Relaxed crystal structures

Sm4InSe2 (Cmcm), relaxed in r2SCAN+rVV10:
{"group": "Cmcm", "cell": {"a": 4.134, "b": 13.732, "c": 14.11}, "sites": [["Sm", "4a", 0, 0, 0], ["Sm", "4c", 0, 0.4342, 0.25], ["Sm", "8f", 0, 0.2706, 0.6213], ["In", "4c", 0, 0.1047, 0.25], ["Se", "8f", 0, 0.3639, 0.0594]]}

Ho4AlS2 (Cmcm), relaxed in r2SCAN+rVV10:
{"group": "Cmcm", "cell": {"a": 3.869, "b": 12.895, "c": 13.252}, "sites": [["Ho", "4a", 0, 0, 0], ["Ho", "4c", 0, 0.4318, 0.25], ["Ho", "8f", 0, 0.269, 0.6194], ["Al", "4c", 0, 0.1063, 0.25], ["S", "8f", 0, 0.3647, 0.0583]]}

Ho4InS2 (Cmcm), relaxed in r2SCAN+rVV10:
{"group": "Cmcm", "cell": {"a": 3.909, "b": 12.979, "c": 13.333}, "sites": [["Ho", "4a", 0, 0, 0], ["Ho", "4c", 0, 0.4267, 0.25], ["Ho", "8f", 0, 0.2652, 0.6164], ["In", "4c", 0, 0.1075, 0.25], ["S", "8f", 0, 0.3661, 0.0574]]}

Ho4AlSe2 (Cmcm), relaxed in r2SCAN+rVV10:
{"group": "Cmcm", "cell": {"a": 3.951, "b": 13.217, "c": 13.644}, "sites": [["Ho", "4a", 0, 0, 0], ["Ho", "4c", 0, 0.4349, 0.25], ["Ho", "8f", 0, 0.2752, 0.6262], ["Al", "4c", 0, 0.1028, 0.25], ["Se", "8f", 0, 0.3615, 0.0589]]}

Ho4InSe2 (Cmcm), relaxed in r2SCAN+rVV10:
{"group": "Cmcm", "cell": {"a": 4.008, "b": 13.313, "c": 13.686}, "sites": [["Ho", "4a", 0, 0, 0], ["Ho", "4c", 0, 0.4296, 0.25], ["Ho", "8f", 0, 0.2694, 0.6233], ["In", "4c", 0, 0.1039, 0.25], ["Se", "8f", 0, 0.3637, 0.0572]]}

Sm4AlSe2 (Cmcm), relaxed in r2SCAN+rVV10:
{"group": "Cmcm", "cell": {"a": 4.074, "b": 13.68, "c": 14.064}, "sites": [["Sm", "4a", 0, 0, 0], ["Sm", "4c", 0, 0.4376, 0.25], ["Sm", "8f", 0, 0.2753, 0.6245], ["Al", "4c", 0, 0.1026, 0.25], ["Se", "8f", 0, 0.3619, 0.0603]]}

Sm4InS2 (Cmcm), relaxed in r2SCAN+rVV10:
{"group": "Cmcm", "cell": {"a": 4.042, "b": 13.401, "c": 13.784}, "sites": [["Sm", "4a", 0, 0, 0], ["Sm", "4c", 0, 0.4301, 0.25], ["Sm", "8f", 0, 0.2663, 0.6148], ["In", "4c", 0, 0.107, 0.25], ["S", "8f", 0, 0.3665, 0.0595]]}

Sm4AlS2 (Cmcm), relaxed in r2SCAN+rVV10:
{"group": "Cmcm", "cell": {"a": 3.992, "b": 13.348, "c": 13.707}, "sites": [["Sm", "4a", 0, 0, 0], ["Sm", "4c", 0, 0.434, 0.25], ["Sm", "8f", 0, 0.2699, 0.6184], ["Al", "4c", 0, 0.1053, 0.25], ["S", "8f", 0, 0.3648, 0.0599]]}

HoSe (Fm-3m), relaxed in r2SCAN+rVV10:
{"group": "Fm-3m", "cell": {"a": 5.688}, "sites": [["Ho", "4a", 0, 0, 0], ["Se", "4b", 0.5, 0.5, 0.5]]}
